Relaxed point defects in Bi2WO6 (Pca21)

Each is one defect in a periodic cell, named by the atoms that it adds and removes. Nearby atoms may have rearranged, and its site needn't be the most stable one. Unless it was free, the lattice is the bulk crystal's, which may come from another functional.

O in place of one W atom (Bi32O97W15, charge -4), loosely relaxed in r2SCAN:
144
Lattice="0 0 -10.9997 10.9602 0 -5.4998 0 -16.569 0" pbc="T T T"
O 10.705 -2.139 -16.35
O 9.587 -8.249 -15.068
O 9.577 -0.116 -15.057
O 9.786 -12.764 -14.93
O 9.68 -4.549 -14.496
Bi 10.878 -1.397 -13.86
Bi 8.156 -15.388 -13.814
Bi 8.311 -9.5 -13.818
Bi 5.583 -7.018 -13.784
W 5.516 -12.46 -13.649
W 8.212 -4.149 -13.631
O 5.037 -10.705 -13.294
O 10.545 -10.663 -13.268
O 5.957 -14.23 -13.2
O 7.722 -5.917 -13.194
O 8.629 -2.364 -13.206
O 4.049 -8.277 -12.343
O 6.766 -8.297 -12.302
O 9.448 -8.316 -12.257
O 9.719 -0.09 -12.29
O 4.22 -16.548 -12.241
O 3.951 -12.823 -12.166
O 9.426 -12.765 -12.174
O 6.627 -3.761 -12.158
O 6.978 -0.006 -12.222
O 6.76 -12.093 -11.911
O 9.431 -4.459 -11.777
O 3.97 -4.356 -11.766
Bi 5.288 -9.533 -11.061
Bi 10.829 -9.528 -11.117
Bi 8.066 -7.008 -11.065
Bi 2.856 -1.363 -11.067
Bi 0.15 -15.344 -11.034
Bi 5.624 -15.326 -11.025
Bi 2.417 -6.871 -11.022
Bi 8.381 -1.317 -11.02
W 2.727 -12.46 -10.893
W 8.202 -12.444 -10.894
W 5.529 -4.122 -10.781
W 10.922 -4.141 -10.829
O 0.386 -6.262 -10.644
O 5.849 -5.973 -10.578
O 7.824 -14.221 -10.476
O 3.173 -10.692 -10.541
O 8.651 -10.682 -10.482
O 2.325 -14.239 -10.443
O 5.049 -2.316 -10.387
O 10.563 -2.341 -10.416
O 9.542 -16.536 -9.551
O 6.889 -8.343 -9.578
O 1.421 -8.369 -9.509
O 4.174 -8.346 -9.511
O 9.641 -8.278 -9.533
O 1.335 -0.058 -9.48
O 6.819 -0.033 -9.51
O 4.091 -16.551 -9.435
O 4.292 -12.793 -9.423
O 9.785 -12.805 -9.431
O 6.972 -3.852 -9.435
O 1.758 -3.586 -9.359
O 1.486 -12.112 -9.15
O 6.963 -12.129 -9.147
O 4.311 -4.501 -9.005
O 9.804 -4.447 -8.991
Bi 0.071 -6.766 -8.624
Bi 5.605 -6.99 -8.382
Bi 2.659 -15.366 -8.262
Bi 8.116 -15.325 -8.292
Bi 8.334 -9.561 -8.346
Bi 2.814 -9.538 -8.284
Bi 5.398 -1.329 -8.297
Bi 10.85 -1.297 -8.261
W 5.502 -12.455 -8.135
W 0.031 -12.443 -8.137
W 2.804 -4.13 -8.082
O 7.707 -6.045 -7.992
W 8.297 -4.191 -8.003
O 10.536 -10.68 -7.78
O 2.254 -5.92 -7.836
O 8.506 -2.277 -7.827
O 0.397 -14.228 -7.72
O 5.892 -14.238 -7.705
O 5.078 -10.696 -7.739
O 3.289 -2.377 -7.525
O 9.636 -16.521 -6.803
O 1.329 -8.341 -6.767
O 4.029 -8.281 -6.78
O 6.765 -8.305 -6.818
O 9.522 -8.278 -6.823
O 6.395 -3.807 -6.771
O 1.452 -0.096 -6.76
O 3.942 -12.805 -6.672
O 9.431 -12.782 -6.676
O 1.135 -3.812 -6.652
O 4.194 0.001 -6.69
O 6.943 -0.017 -6.749
O 1.28 -12.116 -6.406
O 6.763 -12.142 -6.399
O 8.833 -4.492 -6.333
O 3.842 -4.562 -6.19
Bi 8.079 -6.927 -5.681
Bi 8.403 -1.402 -5.672
Bi 0.14 -15.378 -5.558
Bi 5.347 -9.519 -5.563
Bi 2.562 -7.016 -5.605
Bi 5.643 -15.333 -5.519
Bi 10.83 -9.486 -5.54
Bi 2.919 -1.32 -5.496
W 2.729 -12.459 -5.389
W 8.22 -12.444 -5.389
W 5.393 -4.172 -5.347
O 2.337 -14.245 -4.963
O 3.195 -10.702 -5.014
O 8.663 -10.668 -5.038
O 0.424 -5.909 -4.955
O 5.926 -5.93 -5.028
O 7.869 -14.233 -4.943
O 5.026 -2.385 -4.868
O 4.143 -8.263 -4.054
O 4.106 -16.546 -3.966
O 6.884 -8.269 -4.039
O 1.424 -8.249 -3.999
O 7.019 -3.818 -3.953
O 1.321 -0.019 -3.97
O 6.83 -0.038 -4.007
O 4.304 -12.839 -3.925
O 1.613 -3.769 -3.901
O 6.963 -12.11 -3.666
O 1.49 -12.134 -3.649
O 4.202 -4.554 -3.503
Bi 2.651 -15.318 -2.779
Bi 2.838 -9.512 -2.787
Bi 0.073 -6.999 -2.772
Bi 5.405 -1.289 -2.756
W 0.026 -12.449 -2.644
W 2.762 -4.052 -2.535
O 3.3 -2.257 -2.277
O 0.414 -14.227 -2.184
O 2.082 -5.711 -2.034
O 1.334 -8.314 -1.322
O 1.461 -0.002 -1.256
O 1.374 -3.005 -1.213
O 1.282 -12.116 -0.909
O 0.177 -3.379 -0.455

O in place of one W atom (Bi32O97W15, charge +3, atomic moments summing to 0.9 μB), loosely relaxed in r2SCAN:
144
Lattice="0 0 -10.9997 10.9602 0 -5.4998 0 -16.569 0" pbc="T T T"
O 9.659 -8.295 -15.114
O 9.795 -12.737 -14.951
O 9.561 -0.06 -15.019
O 9.647 -4.452 -14.549
Bi 8.105 -15.302 -13.809
Bi 8.356 -9.522 -13.843
W 5.5 -12.45 -13.613
W 8.248 -4.055 -13.599
Bi 10.834 -1.244 -13.636
O 10.528 -10.662 -13.259
O 5.91 -14.242 -13.19
O 5.058 -10.662 -13.227
O 7.711 -5.823 -13.163
O 8.61 -2.248 -13.197
O 4.009 -8.312 -12.253
O 6.751 -8.305 -12.318
O 9.47 -8.236 -12.312
O 3.907 -12.801 -12.164
O 9.353 -12.765 -12.195
O 4.099 -0.044 -12.206
O 6.878 -0.044 -12.227
O 9.664 -0.022 -12.196
O 6.589 -3.615 -12.098
O 3.871 -4.008 -11.923
O 6.693 -12.104 -11.842
O 9.432 -4.232 -11.786
Bi 5.398 -9.612 -11.111
Bi 10.794 -9.517 -11.147
Bi 8.051 -6.975 -11.147
Bi 0.126 -15.26 -10.998
Bi 5.576 -15.3 -11.026
Bi 2.543 -7.439 -11.048
Bi 8.256 -1.268 -11.019
W 2.704 -12.44 -10.879
W 8.18 -12.444 -10.88
W 5.374 -4.024 -10.856
W 10.931 -4.212 -10.791
Bi 2.816 -1.243 -10.824
O 5.733 -5.821 -10.662
O 7.79 -14.244 -10.457
O 3.208 -10.69 -10.469
O 8.62 -10.674 -10.492
O 2.284 -14.233 -10.45
O 1.263 -6.041 -10.386
O 5.052 -2.255 -10.273
O 10.811 -2.422 -10.025
O 1.391 -8.571 -9.58
O 6.815 -8.265 -9.553
O 4.02 -8.183 -9.574
O 9.538 -16.547 -9.483
O 9.792 -12.831 -9.459
O 9.597 -8.275 -9.544
O 1.326 -0.033 -9.472
O 6.787 -0.008 -9.497
O 4.02 -16.528 -9.414
O 4.299 -12.823 -9.419
O 6.981 -3.813 -9.423
O 1.576 -3.512 -9.273
O 6.974 -12.157 -9.096
O 1.499 -12.124 -9.093
O 9.636 -4.591 -9.135
O 4.161 -4.441 -9.139
Bi 0.274 -6.926 -8.509
Bi 8.27 -9.558 -8.357
Bi 8.045 -15.244 -8.314
Bi 2.85 -9.656 -8.265
Bi 5.568 -6.975 -8.313
Bi 2.595 -15.271 -8.228
W 8.205 -4.114 -8.16
Bi 5.346 -1.255 -8.212
Bi 10.8 -1.186 -8.212
W 5.49 -12.471 -8.128
W 10.959 -12.455 -8.149
W 0.007 -12.44 -8.13
W 2.728 -4.059 -8.1
O 5.065 -10.683 -7.776
O 10.439 -10.705 -7.79
O 8.767 -2.327 -7.847
O 5.877 -14.276 -7.707
O 0.337 -14.24 -7.682
O 2.238 -5.85 -7.687
O 7.738 -5.835 -7.669
O 3.268 -2.333 -7.553
O 1.323 -8.302 -6.884
O 9.534 -8.292 -6.857
O 4.076 -8.245 -6.843
O 6.784 -8.228 -6.796
O 9.668 -0.025 -6.752
O 6.942 -16.559 -6.686
O 4.145 -16.499 -6.684
O 3.904 -12.812 -6.664
O 9.356 -12.793 -6.681
O 1.369 -0.045 -6.74
O 6.756 -3.641 -6.632
O 1.212 -3.723 -6.503
O 1.241 -12.148 -6.363
O 4.134 -4.543 -6.369
O 9.524 -4.482 -6.356
O 6.676 -12.198 -6.345
O 10.74 -3.874 -6.172
O 10.684 -2.544 -6.031
Bi 2.571 -6.993 -5.669
Bi 10.708 -9.717 -5.598
Bi 5.391 -9.518 -5.594
Bi 8.137 -7.007 -5.551
Bi 0.108 -15.289 -5.512
Bi 5.571 -15.264 -5.514
Bi 2.897 -1.296 -5.478
Bi 8.274 -1.26 -5.509
W 2.701 -12.478 -5.372
W 8.166 -12.467 -5.381
W 5.546 -4.109 -5.364
O 0.246 -6.021 -5.257
O 8.57 -10.664 -5.067
O 3.168 -10.671 -5.05
O 6.055 -5.868 -4.98
O 2.323 -14.25 -4.912
O 7.854 -14.257 -4.89
O 4.989 -2.374 -4.896
O 1.399 -8.326 -4.092
O 4.193 -8.287 -4.064
O 6.936 -8.26 -4.059
O 4.097 -16.495 -3.958
O 6.826 -0.075 -3.995
O 4.29 -12.767 -3.901
O 6.993 -3.693 -3.868
O 1.283 -0.052 -3.888
O 1.487 -4.41 -3.789
O 1.481 -12.091 -3.619
O 6.964 -12.128 -3.604
O 4.251 -4.652 -3.612
Bi 2.85 -9.654 -3.003
Bi 5.633 -6.972 -2.875
O 3.03 -2.337 -2.885
Bi 0.049 -7.155 -2.811
Bi 5.394 -1.249 -2.76
Bi 2.644 -15.326 -2.705
W 2.816 -4.379 -2.595
O 0.395 -14.215 -2.151
O 1.921 -2.545 -1.988
O 2.521 -6.038 -1.907
O 1.246 -8.484 -1.354
O 1.344 -0.06 -1.212
O 1.252 -12.069 -0.874

O in place of one W atom (Bi32O97W15, charge +1, atomic moments summing to 0.9 μB), loosely relaxed in r2SCAN:
144
Lattice="0 0 -10.9997 10.9602 0 -5.4998 0 -16.569 0" pbc="T T T"
O 9.656 -8.275 -15.114
O 9.793 -12.714 -14.963
O 9.572 -0.08 -14.981
O 9.628 -4.565 -14.568
Bi 8.133 -15.314 -13.792
Bi 8.351 -9.509 -13.847
W 5.502 -12.436 -13.621
W 8.248 -4.112 -13.61
Bi 10.859 -1.252 -13.612
O 10.518 -10.643 -13.263
O 5.904 -14.218 -13.195
O 5.065 -10.645 -13.228
O 7.662 -5.879 -13.189
O 8.683 -2.335 -13.175
O 4 -8.283 -12.262
O 6.744 -8.311 -12.316
O 9.468 -8.231 -12.319
O 3.902 -12.776 -12.179
O 9.357 -12.753 -12.207
O 4.148 -0.049 -12.197
O 6.929 -0.02 -12.226
O 9.679 -0.025 -12.202
O 6.654 -3.662 -12.086
O 3.978 -4.196 -11.941
O 6.694 -12.091 -11.845
O 9.429 -4.454 -11.844
Bi 10.784 -9.519 -11.16
Bi 5.384 -9.595 -11.11
Bi 2.516 -7.424 -11.069
Bi 8.039 -6.962 -11.148
Bi 0.098 -15.273 -11.003
Bi 5.611 -15.309 -11.012
Bi 8.322 -1.282 -10.989
W 2.706 -12.423 -10.884
W 8.183 -12.439 -10.889
W 10.908 -4.211 -10.85
W 5.426 -4.054 -10.846
Bi 2.806 -1.208 -10.821
O 5.817 -5.859 -10.59
O 7.799 -14.231 -10.468
O 3.199 -10.662 -10.487
O 8.627 -10.667 -10.5
O 2.317 -14.194 -10.417
O 1.211 -6.044 -10.409
O 10.623 -2.426 -10.342
O 5.063 -2.285 -10.315
O 1.384 -8.553 -9.58
O 6.811 -8.275 -9.551
O 9.59 -8.275 -9.551
O 4.008 -8.159 -9.592
O 9.528 -16.523 -9.51
O 9.798 -12.82 -9.466
O 6.791 -0.015 -9.486
O 4.042 -16.503 -9.397
O 4.32 -12.776 -9.446
O 6.999 -3.812 -9.415
O 1.321 -0.005 -9.441
O 1.621 -3.554 -9.308
O 1.496 -12.079 -9.104
O 6.996 -12.146 -9.098
O 4.215 -4.451 -9.119
O 9.662 -4.541 -9.119
Bi 0.261 -6.909 -8.513
Bi 8.264 -9.545 -8.35
Bi 8.079 -15.28 -8.29
Bi 2.855 -9.632 -8.268
Bi 5.585 -6.942 -8.33
Bi 2.596 -15.257 -8.212
Bi 5.348 -1.262 -8.216
Bi 10.828 -1.25 -8.238
W 5.501 -12.453 -8.14
W 0.008 -12.425 -8.143
W 2.751 -4.083 -8.108
W 8.216 -4.109 -8.136
O 5.079 -10.657 -7.791
O 10.445 -10.697 -7.795
O 8.613 -2.332 -7.757
O 0.357 -14.21 -7.712
O 5.845 -14.246 -7.702
O 2.279 -5.901 -7.735
O 7.72 -5.863 -7.693
O 3.253 -2.353 -7.547
O 1.317 -8.302 -6.88
O 9.513 -8.293 -6.853
O 4.068 -8.249 -6.844
O 6.78 -8.235 -6.801
O 6.897 -16.556 -6.708
O 4.141 -16.516 -6.666
O 9.62 -16.527 -6.714
O 3.892 -12.758 -6.691
O 9.358 -12.78 -6.688
O 1.383 -0.035 -6.725
O 1.201 -3.825 -6.58
O 6.677 -3.711 -6.636
O 6.678 -12.177 -6.352
O 1.228 -12.115 -6.37
O 4.072 -4.561 -6.341
O 9.413 -4.511 -6.338
O 10.644 -3.891 -6.084
O 10.57 -2.599 -5.781
Bi 2.561 -6.98 -5.671
Bi 10.699 -9.695 -5.608
Bi 5.384 -9.509 -5.6
Bi 8.127 -6.987 -5.574
Bi 0.122 -15.307 -5.458
Bi 5.571 -15.271 -5.502
Bi 8.282 -1.247 -5.544
W 8.166 -12.455 -5.386
W 2.697 -12.45 -5.391
Bi 2.897 -1.281 -5.441
W 5.5 -4.134 -5.347
O 3.153 -10.644 -5.051
O 8.566 -10.649 -5.071
O 0.306 -6.042 -5.119
O 6.031 -5.901 -4.984
O 2.344 -14.215 -4.934
O 7.853 -14.238 -4.9
O 4.984 -2.389 -4.875
O 1.399 -8.335 -4.087
O 4.182 -8.29 -4.068
O 6.927 -8.263 -4.064
O 6.825 -0.028 -3.991
O 1.323 -16.55 -3.939
O 4.109 -16.514 -3.944
O 4.299 -12.737 -3.92
O 6.985 -3.73 -3.863
O 1.487 -4.238 -3.811
O 1.484 -12.083 -3.623
O 6.97 -12.109 -3.609
O 4.227 -4.696 -3.638
Bi 2.841 -9.643 -3
Bi 0.047 -7.105 -2.871
Bi 5.624 -6.963 -2.888
O 3.159 -2.35 -2.791
Bi 2.646 -15.322 -2.697
W 0.001 -12.447 -2.652
Bi 5.421 -1.245 -2.734
W 2.804 -4.36 -2.606
O 0.391 -14.21 -2.163
O 2.405 -6.02 -1.952
O 2.079 -2.636 -1.815
O 1.24 -8.488 -1.36
O 1.428 -16.548 -1.164
O 1.245 -12.069 -0.88

O in place of one W atom (Bi32O97W15, charge -1, atomic moments summing to 0.8 μB), loosely relaxed in r2SCAN:
144
Lattice="0 0 -10.9997 10.9602 0 -5.4998 0 -16.569 0" pbc="T T T"
O 9.648 -8.293 -15.012
O 9.531 -0.097 -15.007
O 9.741 -12.774 -14.893
O 9.724 -4.592 -14.426
Bi 8.106 -15.301 -13.819
Bi 8.345 -9.547 -13.794
Bi 10.843 -1.274 -13.671
W 5.495 -12.431 -13.622
W 8.252 -4.147 -13.602
O 5.032 -10.662 -13.25
O 5.943 -14.208 -13.196
O 10.527 -10.664 -13.245
O 7.702 -5.924 -13.202
O 8.658 -2.357 -13.158
O 4.188 -16.567 -12.253
O 4.016 -8.266 -12.288
O 6.77 -8.297 -12.282
O 9.5 -8.279 -12.271
O 6.616 -3.757 -12.168
O 6.95 -0.002 -12.239
O 9.686 -0.034 -12.243
O 3.964 -12.793 -12.127
O 9.424 -12.774 -12.137
O 6.763 -12.07 -11.906
O 3.982 -4.452 -11.857
O 9.381 -4.482 -11.756
Bi 5.325 -9.538 -11.081
Bi 10.832 -9.526 -11.083
Bi 2.584 -6.964 -11.06
Bi 8.067 -6.99 -11.085
Bi 2.855 -1.352 -11.085
Bi 0.096 -15.349 -11.025
Bi 5.595 -15.316 -11.044
Bi 8.335 -1.293 -11.029
W 2.718 -12.441 -10.874
W 8.195 -12.427 -10.873
W 5.439 -4.145 -10.873
W 10.935 -4.146 -10.916
O 0.322 -6.337 -10.614
O 2.315 -14.228 -10.452
O 3.171 -10.667 -10.5
O 8.656 -10.661 -10.485
O 5.909 -5.932 -10.537
O 10.627 -2.348 -10.491
O 7.785 -14.205 -10.44
O 5.065 -2.352 -10.412
O 1.426 -8.278 -9.563
O 1.8 -3.805 -9.557
O 9.517 -16.547 -9.516
O 6.907 -8.297 -9.527
O 9.652 -8.294 -9.513
O 4.167 -8.249 -9.528
O 7.112 -3.822 -9.475
O 1.288 -0.062 -9.505
O 4.029 -0.006 -9.497
O 6.771 -0.023 -9.499
O 4.255 -12.786 -9.389
O 9.744 -12.79 -9.391
O 1.456 -12.106 -9.153
O 6.921 -12.078 -9.153
O 4.376 -4.48 -9.035
O 9.801 -4.376 -9.028
Bi 0.11 -6.908 -8.388
Bi 2.598 -15.332 -8.322
Bi 8.077 -15.299 -8.307
Bi 8.333 -9.561 -8.32
Bi 2.86 -9.521 -8.309
Bi 5.613 -7.003 -8.316
Bi 5.322 -1.289 -8.294
Bi 10.827 -1.285 -8.255
W 2.797 -4.154 -8.183
W 0.011 -12.442 -8.127
W 5.48 -12.424 -8.126
W 8.257 -4.105 -8.136
O 2.324 -5.946 -7.827
O 0.392 -14.224 -7.7
O 5.892 -14.206 -7.709
O 5.01 -10.657 -7.75
O 10.523 -10.67 -7.75
O 7.873 -5.892 -7.731
O 8.568 -2.315 -7.691
O 3.146 -2.375 -7.638
O 6.862 -16.549 -6.759
O 1.312 -8.293 -6.797
O 6.797 -8.269 -6.769
O 9.526 -8.297 -6.783
O 4.054 -8.249 -6.797
O 1.069 -3.878 -6.812
O 1.388 -0.074 -6.761
O 4.137 -16.546 -6.744
O 6.631 -3.828 -6.701
O 9.614 -0.014 -6.727
O 3.958 -12.794 -6.627
O 9.425 -12.776 -6.642
O 1.287 -12.105 -6.411
O 6.758 -12.082 -6.411
O 3.996 -4.514 -6.293
O 9.335 -4.457 -6.232
O 10.51 -3.825 -5.839
Bi 5.553 -15.263 -5.557
Bi 10.833 -9.551 -5.562
Bi 5.354 -9.513 -5.554
Bi 2.579 -6.991 -5.59
Bi 8.207 -1.274 -5.558
Bi 0.135 -15.324 -5.508
Bi 8.13 -6.992 -5.546
Bi 2.896 -1.309 -5.526
W 2.716 -12.438 -5.372
W 8.196 -12.423 -5.38
W 5.473 -4.149 -5.351
O 10.359 -2.565 -5.412
O 3.177 -10.671 -5.011
O 8.663 -10.657 -5.005
O 0.398 -5.92 -4.995
O 5.97 -5.928 -4.988
O 5.106 -2.326 -4.972
O 2.318 -14.231 -4.944
O 7.803 -14.206 -4.94
O 1.744 -3.853 -4.155
O 4.152 -8.257 -4.056
O 4.069 -16.527 -4.007
O 6.781 -16.533 -4.019
O 1.422 -8.258 -4.028
O 6.913 -8.293 -4.021
O 7.112 -3.781 -3.957
O 1.307 -0.021 -3.984
O 4.263 -12.797 -3.88
O 1.455 -12.108 -3.655
O 6.926 -12.08 -3.661
O 4.364 -4.459 -3.566
Bi 2.616 -15.314 -2.784
Bi 2.842 -9.518 -2.816
Bi 0.072 -7.013 -2.791
Bi 5.622 -6.972 -2.83
Bi 5.374 -1.265 -2.811
W 2.757 -4.124 -2.705
W 0.013 -12.444 -2.624
O 3.323 -2.272 -2.356
O 0.405 -14.223 -2.187
O 2.203 -5.81 -2.236
O 1.581 -3.159 -1.521
O 1.317 -8.293 -1.308
O 1.404 -0.046 -1.255
O 1.29 -12.096 -0.913

O in place of one W atom (Bi32O97W15, charge -3, atomic moments summing to 0.9 μB), loosely relaxed in r2SCAN:
144
Lattice="0 0 -10.9997 10.9602 0 -5.4998 0 -16.569 0" pbc="T T T"
O 10.699 -2.29 -16.345
O 9.603 -8.247 -15.08
O 9.56 -0.124 -15.027
O 9.778 -12.777 -14.926
O 9.688 -4.526 -14.495
Bi 8.125 -15.364 -13.831
Bi 8.33 -9.499 -13.822
Bi 5.597 -7.031 -13.782
W 5.512 -12.463 -13.65
Bi 10.861 -1.304 -13.701
W 8.221 -4.133 -13.629
O 5.042 -10.713 -13.296
O 10.543 -10.668 -13.274
O 5.951 -14.249 -13.21
O 7.726 -5.894 -13.2
O 8.629 -2.353 -13.159
O 4.068 -8.285 -12.35
O 6.779 -8.296 -12.307
O 9.458 -8.313 -12.26
O 9.701 -0.057 -12.25
O 4.202 -16.558 -12.232
O 3.955 -12.833 -12.164
O 9.424 -12.773 -12.17
O 6.606 -3.748 -12.17
O 6.96 -0.014 -12.231
O 6.754 -12.114 -11.908
O 9.446 -4.457 -11.775
O 3.961 -4.373 -11.774
Bi 5.302 -9.534 -11.057
Bi 10.84 -9.523 -11.117
Bi 8.083 -7.008 -11.066
Bi 0.133 -15.341 -11.024
Bi 5.627 -15.305 -11.05
Bi 2.449 -6.882 -11.028
Bi 2.884 -1.319 -11.024
Bi 8.343 -1.314 -11.004
W 2.729 -12.463 -10.894
W 8.201 -12.446 -10.893
W 5.539 -4.122 -10.776
W 10.931 -4.139 -10.825
O 0.427 -6.227 -10.648
O 5.851 -5.966 -10.589
O 7.819 -14.234 -10.468
O 3.177 -10.7 -10.545
O 8.642 -10.689 -10.488
O 2.325 -14.244 -10.438
O 5.013 -2.307 -10.399
O 10.575 -2.327 -10.419
O 6.898 -8.336 -9.583
O 4.046 -16.561 -9.456
O 9.526 -16.519 -9.533
O 1.429 -8.364 -9.519
O 4.183 -8.35 -9.517
O 9.649 -8.277 -9.537
O 6.968 -3.821 -9.465
O 1.306 -0.044 -9.464
O 6.791 -0.015 -9.507
O 4.288 -12.799 -9.419
O 9.778 -12.812 -9.429
O 1.767 -3.637 -9.381
O 1.481 -12.119 -9.153
O 6.961 -12.145 -9.142
O 4.326 -4.495 -9
O 9.815 -4.421 -9.001
Bi 0.091 -6.757 -8.637
Bi 5.611 -6.988 -8.381
Bi 2.629 -15.335 -8.279
Bi 8.08 -15.293 -8.303
Bi 8.339 -9.558 -8.346
Bi 2.818 -9.534 -8.286
Bi 5.367 -1.333 -8.313
Bi 10.808 -1.264 -8.295
W 5.498 -12.457 -8.132
W 0.026 -12.444 -8.14
W 2.808 -4.136 -8.088
O 7.699 -6.01 -8.002
W 8.311 -4.169 -8.007
O 10.531 -10.689 -7.777
O 2.27 -5.924 -7.823
O 8.495 -2.256 -7.84
O 5.884 -14.251 -7.699
O 0.399 -14.231 -7.71
O 5.077 -10.701 -7.743
O 3.267 -2.367 -7.543
O 9.624 -16.536 -6.764
O 1.338 -8.342 -6.769
O 4.039 -8.281 -6.784
O 6.777 -8.302 -6.825
O 9.536 -8.285 -6.83
O 6.435 -3.765 -6.791
O 1.41 -0.08 -6.756
O 4.169 -16.559 -6.698
O 3.942 -12.812 -6.668
O 9.427 -12.795 -6.674
O 6.909 -0.009 -6.741
O 1.156 -3.809 -6.639
O 1.279 -12.117 -6.407
O 6.759 -12.149 -6.398
O 8.885 -4.473 -6.358
O 3.888 -4.554 -6.208
Bi 8.091 -6.94 -5.679
Bi 5.357 -9.517 -5.566
Bi 2.572 -7.018 -5.607
Bi 8.303 -1.323 -5.648
Bi 0.142 -15.324 -5.527
Bi 5.593 -15.311 -5.525
Bi 10.842 -9.499 -5.546
Bi 2.913 -1.322 -5.503
W 2.726 -12.457 -5.389
W 8.216 -12.45 -5.389
W 5.435 -4.159 -5.373
O 5.974 -5.909 -5.06
O 2.329 -14.251 -4.965
O 3.197 -10.706 -5.017
O 8.662 -10.679 -5.041
O 0.431 -5.904 -4.953
O 7.85 -14.244 -4.943
O 5.021 -2.376 -4.882
O 4.156 -8.268 -4.059
O 6.902 -8.265 -4.052
O 4.084 -16.551 -3.959
O 1.43 -8.259 -4.007
O 7.04 -3.779 -3.962
O 1.302 0 -3.975
O 6.816 -0.048 -4.027
O 4.3 -12.844 -3.925
O 1.658 -3.787 -3.881
O 1.484 -12.139 -3.652
O 6.962 -12.121 -3.662
O 4.279 -4.578 -3.527
Bi 2.625 -15.313 -2.767
Bi 2.848 -9.516 -2.79
Bi 0.092 -7.009 -2.774
Bi 5.382 -1.295 -2.76
W 0.022 -12.454 -2.643
W 2.85 -4.109 -2.562
O 3.264 -2.301 -2.25
O 0.409 -14.236 -2.187
O 2.154 -5.769 -2.082
O 1.343 -8.325 -1.322
O 1.29 -3.108 -1.181
O 1.446 -0.003 -1.243
O 1.284 -12.123 -0.913
O 0.202 -3.443 -0.392

Bi in place of one O atom (Bi33O95W16, charge +1), loosely relaxed in r2SCAN:
144
Lattice="0 0 -10.9997 10.9602 0 -5.4998 0 -16.569 0" pbc="T T T"
W 10.912 -4.13 -16.418
O 10.525 -2.378 -15.947
O 9.666 -8.241 -15.073
O 9.718 -12.777 -15.008
O 9.521 -0.036 -14.976
O 9.678 -4.527 -14.648
Bi 8.088 -15.316 -13.766
Bi 8.3 -9.441 -13.847
W 10.943 -12.551 -13.728
W 8.204 -4.14 -13.671
Bi 10.835 -1.302 -13.742
W 5.704 -12.364 -13.371
O 5.022 -10.638 -13.325
O 7.625 -5.888 -13.309
O 5.954 -14.222 -13.151
O 10.905 -10.766 -13.153
O 8.594 -2.383 -13.211
O 9.363 -7.942 -12.479
O 3.972 -8.306 -12.3
O 6.688 -8.277 -12.315
O 4.148 -16.55 -12.231
O 9.434 -12.689 -12.198
O 6.634 -3.809 -12.191
O 6.908 -0.018 -12.235
O 9.635 -0.026 -12.229
O 4.069 -12.742 -12.126
O 6.853 -11.995 -11.899
O 9.425 -4.542 -11.912
O 3.935 -4.35 -11.882
Bi 2.621 -6.992 -11.061
Bi 7.875 -6.842 -11.148
Bi 0.103 -15.368 -11.004
Bi 5.61 -15.29 -11.014
Bi 5.311 -9.554 -11.048
Bi 10.707 -8.908 -10.99
Bi 2.877 -1.291 -10.981
Bi 8.307 -1.289 -11.013
W 10.893 -4.178 -10.922
W 5.415 -4.089 -10.904
W 2.83 -12.519 -10.805
W 8.307 -12.395 -10.73
O 0.433 -5.921 -10.588
O 5.755 -5.926 -10.565
O 2.445 -14.328 -10.51
O 7.846 -14.19 -10.454
O 3.129 -10.689 -10.46
O 10.52 -2.408 -10.473
O 5.134 -2.298 -10.472
O 8.71 -10.575 -10.449
O 1.407 -8.284 -9.586
O 4.116 -8.288 -9.557
O 6.81 -8.318 -9.562
O 9.906 -12.772 -9.47
O 7.025 -3.87 -9.469
O 1.546 -3.814 -9.467
O 1.33 -0.094 -9.474
O 4.063 -0.006 -9.477
O 6.808 -0.014 -9.481
O 9.535 -0.036 -9.502
O 4.34 -12.805 -9.43
O 9.468 -7.952 -9.387
O 1.51 -12.297 -9.166
O 6.986 -12.067 -9.186
O 9.683 -4.511 -9.137
O 4.24 -4.371 -9.139
Bi 0.122 -6.91 -8.426
Bi 2.619 -15.352 -8.262
Bi 8.124 -15.293 -8.276
Bi 2.79 -9.575 -8.339
Bi 8.325 -9.48 -8.331
Bi 5.534 -7.023 -8.345
Bi 5.386 -1.261 -8.261
Bi 10.813 -1.332 -8.278
W 8.208 -4.163 -8.154
W 2.751 -4.098 -8.163
W 5.557 -12.433 -8.105
O 4.999 -10.659 -7.797
O 10.663 -10.66 -7.82
O 2.397 -5.898 -7.804
O 0.375 -14.29 -7.725
O 5.999 -14.232 -7.74
O 7.742 -5.934 -7.741
O 8.585 -2.384 -7.733
O 3.09 -2.327 -7.699
O 1.354 -8.146 -6.852
O 4.044 -8.263 -6.825
O 6.76 -8.31 -6.791
O 9.543 -8.225 -6.765
O 6.937 -0.033 -6.753
O 4.092 -12.884 -6.66
O 9.421 -12.677 -6.677
O 1.126 -3.859 -6.723
O 6.626 -3.815 -6.707
O 1.407 -0.079 -6.739
O 9.664 -0.056 -6.718
O 4.181 0.001 -6.745
O 6.757 -12.034 -6.472
O 9.44 -4.486 -6.397
O 3.955 -4.42 -6.38
Bi 5.332 -9.575 -5.655
Bi 5.665 -15.303 -5.553
Bi 10.813 -9.532 -5.573
Bi 8.063 -6.978 -5.61
Bi 2.661 -6.93 -5.628
Bi 0.117 -15.392 -5.492
Bi 2.879 -1.273 -5.513
Bi 8.335 -1.302 -5.509
Bi 0.531 -11.716 -5.411
W 5.435 -4.119 -5.401
W 8.154 -12.385 -5.332
O 2.821 -10.9 -5.311
O 2.423 -14.421 -5.164
W 3.16 -12.747 -5.122
O 7.801 -14.211 -5.022
O 8.626 -10.589 -5.014
O 0.396 -5.951 -5.021
O 5.853 -5.92 -5.034
O 5.091 -2.331 -4.964
O 4.094 -8.348 -4.095
O 6.869 -8.306 -4.055
O 4.041 -16.561 -3.958
O 1.395 -8.166 -3.987
O 1.546 -3.839 -3.976
O 7.038 -3.786 -3.986
O 1.299 -0.066 -3.961
O 6.792 -0.027 -3.991
O 4.439 -12.856 -3.848
O 6.998 -12.108 -3.665
O 4.233 -4.436 -3.634
O 1.633 -12.412 -3.499
Bi 5.505 -7.027 -2.888
Bi 2.77 -9.499 -2.762
Bi 5.347 -1.271 -2.782
Bi 2.603 -15.402 -2.67
Bi 0.127 -6.855 -2.714
W 2.747 -4.101 -2.668
W 0.066 -12.502 -2.361
O 3.092 -2.316 -2.257
O 2.344 -5.886 -2.246
O 0.281 -14.357 -2.119
O 1.313 -8.267 -1.301
O 1.125 -3.782 -1.228
O 1.432 -0.089 -1.208
O 1.332 -12.223 -0.88
